Relaxed structures: Fd-3m CoAl2O4(110) on Fd-3m ZnAl2O4(110)

1 cell of CoAl2O4(110) on 1 of ZnAl2O4(110), with [1-10] along [1-10]; the film is strained by −0.1% and −0.1% in the plane and +0.3% along its normal. The learned potential PET-MAD placed the film on the substrate, for up to three pairs of terminations. DFT then relaxed up to 6 Å on each side of the interface, with the rest of the substrate held and the rest of the film rigid, and the same atoms of each slab alone.

The interface (56 Al, 14 Co, 112 O and 14 Zn atoms), relaxed in r2SCAN+rVV10:
196
Lattice="5.7 0 0 0 8.0611 0 0 0 53.76" pbc="T T F"
O 2.866 4.608 6.655
O 2.851 1.198 7.138
Al 2.853 3.015 7.186
Zn 2.852 5.989 7.964
O 1.526 2.832 8.412
O 4.173 2.827 8.42
O 1.37 7.19 8.409
O 4.332 7.191 8.412
Al 1.566 0.882 8.48
Al 4.135 0.881 8.485
Zn 5.697 3.913 8.544
O 0.002 0.923 9.47
Al 0.001 7.003 9.613
O 2.848 1.16 9.761
Al 2.848 3.041 9.88
O 2.85 4.896 9.917
O 0 5.151 9.919
Zn 0 1.968 11.183
O 1.558 3.135 11.224
O 4.139 3.135 11.225
Al 1.438 5.068 11.192
Al 4.261 5.068 11.191
O 1.243 6.94 11.197
O 4.456 6.94 11.197
Zn 2.85 7.971 11.263
O 2.85 4.924 12.461
O 0 5.153 12.461
Al 2.85 3.023 12.623
Al 0 7.053 12.623
O 0 0.893 12.785
O 2.85 1.122 12.785
Al 1.425 1.008 14.048
Al 4.275 1.008 14.048
O 1.587 2.908 14.048
O 4.113 2.908 14.048
Zn 0 4.03 14.048
Zn 2.85 6.046 14.048
O 1.263 7.168 14.048
O 4.437 7.168 14.048
O 0 0.893 15.311
O 2.85 1.122 15.311
Al 2.85 3.023 15.473
Al 0 7.053 15.473
O 2.85 4.924 15.635
O 0 5.153 15.635
Zn 2.85 0 16.898
Zn 0 2.015 16.898
O 1.587 3.137 16.898
O 4.113 3.137 16.898
Al 1.425 5.038 16.898
Al 4.275 5.038 16.898
O 1.263 6.939 16.898
O 4.437 6.939 16.898
O 2.85 4.924 18.161
O 0 5.153 18.161
Al 2.85 3.023 18.323
Al 0 7.053 18.323
O 0 0.893 18.485
O 2.85 1.122 18.485
Al 1.425 1.008 19.748
Al 4.275 1.008 19.748
O 1.587 2.908 19.748
O 4.113 2.908 19.748
Zn 0 4.03 19.748
Zn 2.85 6.046 19.748
O 1.263 7.168 19.748
O 4.437 7.168 19.748
O 0 0.893 21.011
O 2.85 1.122 21.011
Al 2.85 3.023 21.173
Al 0 7.053 21.173
O 2.85 4.924 21.335
O 0 5.153 21.335
Zn 2.85 0 22.594
Zn 0 2.016 22.593
O 1.584 3.137 22.596
O 4.116 3.137 22.596
Al 1.425 5.039 22.597
Al 4.275 5.038 22.597
O 1.266 6.941 22.596
O 4.434 6.941 22.596
O 2.85 4.925 23.861
O 0 5.152 23.861
Al 2.85 3.023 24.018
Al 0 7.054 24.018
O 0 0.895 24.176
O 2.85 1.122 24.176
Al 1.425 1.008 25.44
Al 4.275 1.008 25.44
O 1.585 2.91 25.441
O 4.115 2.91 25.441
Zn 0 4.029 25.442
Zn 2.85 6.048 25.442
O 1.266 7.167 25.441
O 4.435 7.167 25.441
O 0 0.892 26.701
O 2.85 1.124 26.701
Al 2.85 3.024 26.865
Al 0 7.053 26.865
O 2.851 4.927 27.024
O 0.001 5.151 27.024
Co 2.851 0.002 28.292
Co 0.001 2.014 28.292
O 1.589 3.139 28.29
O 4.113 3.14 28.29
Al 1.426 5.038 28.289
Al 4.276 5.038 28.288
O 1.263 6.937 28.29
O 4.439 6.937 28.29
O 2.851 4.925 29.552
O 0.001 5.152 29.552
Al 2.851 3.025 29.717
Al 0.001 7.052 29.717
O 0.001 0.891 29.878
O 2.851 1.125 29.878
Al 1.426 1.008 31.143
Al 4.276 1.008 31.143
O 1.592 2.911 31.145
O 4.111 2.91 31.145
Co 0.001 4.031 31.143
Co 2.851 6.046 31.143
O 1.26 7.167 31.145
O 4.442 7.167 31.145
O 0.002 0.908 32.403
O 2.851 1.109 32.403
Al 2.851 3.024 32.574
Al 0 7.054 32.575
O 2.852 4.939 32.745
O 0.001 5.139 32.745
Co 2.85 0.004 34.005
Co 0.001 2.013 34.004
O 1.595 3.123 34.005
O 4.106 3.123 34.005
Al 1.426 5.039 34.004
Al 4.276 5.038 34.004
O 1.256 6.954 34.004
O 4.446 6.955 34.004
O 2.852 4.939 35.262
O 0.001 5.14 35.263
Al 2.85 3.024 35.435
Al 0.001 7.054 35.434
O 0.002 0.908 35.605
O 2.851 1.108 35.605
Al 1.426 1.008 36.864
Al 4.276 1.008 36.864
O 1.596 2.925 36.864
O 4.106 2.923 36.864
Co 0.001 4.035 36.864
Co 2.851 6.043 36.864
O 1.256 7.154 36.864
O 4.445 7.153 36.865
O 0.002 0.908 38.122
O 2.851 1.109 38.123
Al 2.851 3.024 38.294
Al 0 7.054 38.295
O 2.852 4.939 38.465
O 0.001 5.139 38.465
Co 2.85 0.004 39.724
Co 0.001 2.013 39.723
O 1.595 3.123 39.724
O 4.106 3.123 39.724
Al 1.426 5.039 39.724
Al 4.276 5.038 39.724
O 1.256 6.954 39.724
O 4.446 6.955 39.724
O 2.852 4.939 40.982
O 0.001 5.14 40.983
Al 2.85 3.024 41.154
Al 0.001 7.054 41.154
O 0.002 0.908 41.325
O 2.851 1.108 41.325
Co 0.001 3.939 42.514
Al 1.413 1.038 42.588
Al 4.29 1.038 42.588
O 1.61 2.912 42.58
O 4.093 2.913 42.579
Co 2.851 6.001 42.594
O 1.288 7.163 42.551
O 4.412 7.164 42.552
O 0.001 0.865 43.864
O 2.851 1.122 43.862
Al 0 7.071 43.898
O 0 5.19 44.016
Al 2.853 2.975 44.165
O 2.854 4.955 44.306
Co 2.848 7.945 45.236
Al 1.286 4.912 45.293
Al 4.418 4.913 45.298
O 1.482 3.161 45.364
O 4.221 3.16 45.368
O 1.324 6.858 45.358
O 4.377 6.862 45.366
Co 0.003 1.958 45.814
O 0.003 5.229 46.639
Al 0.005 7.045 46.592
O 0.016 0.577 47.123

The strained slab of Fd-3m CoAl2O4(110) alone (28 Al, 14 Co and 56 O atoms), relaxed in r2SCAN+rVV10:
98
Lattice="5.7 0 0 0 8.0611 0 0 0 33.6" pbc="T T F"
O 0.014 0.577 6.545
O 0.003 5.224 7.016
Al 0.004 7.037 7.069
Co 0.003 1.918 7.911
O 1.482 3.148 8.301
O 4.224 3.148 8.3
O 1.328 6.861 8.306
O 4.376 6.864 8.302
Co 2.851 8.004 8.332
Al 1.288 4.904 8.357
Al 4.417 4.904 8.355
O 2.853 4.941 9.347
Al 2.853 2.969 9.504
O 0.001 5.186 9.633
O 0.002 0.868 9.792
O 2.852 1.111 9.801
Al 0.002 7.066 9.752
Co 2.851 6.005 11.047
Al 1.418 1.032 11.075
Al 4.286 1.032 11.075
O 1.615 2.907 11.079
O 4.089 2.907 11.079
Co 0.002 3.943 11.146
O 1.282 7.166 11.112
O 4.421 7.167 11.111
O 0.002 0.909 12.338
O 2.852 1.11 12.339
Al 2.851 3.024 12.51
Al 0.001 7.055 12.511
O 2.852 4.939 12.681
O 0.002 5.139 12.681
Co 2.851 0.005 13.94
Co 0.001 2.013 13.939
O 1.596 3.123 13.941
O 4.106 3.124 13.94
Al 1.427 5.039 13.94
Al 4.277 5.039 13.94
O 1.257 6.954 13.94
O 4.446 6.956 13.94
O 2.852 4.939 15.198
O 0.002 5.141 15.199
Al 2.851 3.024 15.371
Al 0.001 7.055 15.37
O 0.002 0.909 15.541
O 2.852 1.109 15.541
Al 1.427 1.009 16.8
Al 4.277 1.009 16.799
O 1.596 2.925 16.8
O 4.107 2.924 16.8
Co 0.001 4.035 16.8
Co 2.851 6.044 16.799
O 1.256 7.154 16.8
O 4.446 7.154 16.8
O 0.002 0.909 18.058
O 2.852 1.11 18.059
Al 2.851 3.024 18.23
Al 0.001 7.055 18.23
O 2.852 4.939 18.401
O 0.002 5.139 18.401
Co 2.851 0.005 19.66
Co 0.001 2.013 19.659
O 1.596 3.123 19.66
O 4.106 3.124 19.66
Al 1.427 5.039 19.659
Al 4.277 5.039 19.66
O 1.257 6.954 19.66
O 4.446 6.956 19.66
O 2.852 4.939 20.918
O 0.002 5.141 20.918
Al 2.851 3.024 21.09
Al 0.001 7.055 21.089
O 0.002 0.909 21.261
O 2.852 1.109 21.261
Al 1.413 1.038 22.524
Al 4.29 1.039 22.523
O 1.61 2.913 22.516
O 4.093 2.913 22.515
Co 0.002 3.939 22.45
Co 2.852 6.002 22.529
O 1.288 7.164 22.487
O 4.413 7.165 22.487
O 0.001 0.866 23.8
O 2.851 1.123 23.798
Al 0 7.072 23.834
O 0.001 5.191 23.952
Al 2.854 2.975 24.101
O 2.854 4.956 24.242
Al 1.287 4.913 25.229
Al 4.419 4.914 25.234
Co 2.849 7.945 25.172
O 1.483 3.162 25.3
O 4.221 3.161 25.304
O 1.324 6.858 25.294
O 4.378 6.863 25.302
Co 0.003 1.959 25.749
Al 0.005 7.045 26.528
O 0.003 5.23 26.575
O 0.016 0.578 27.059
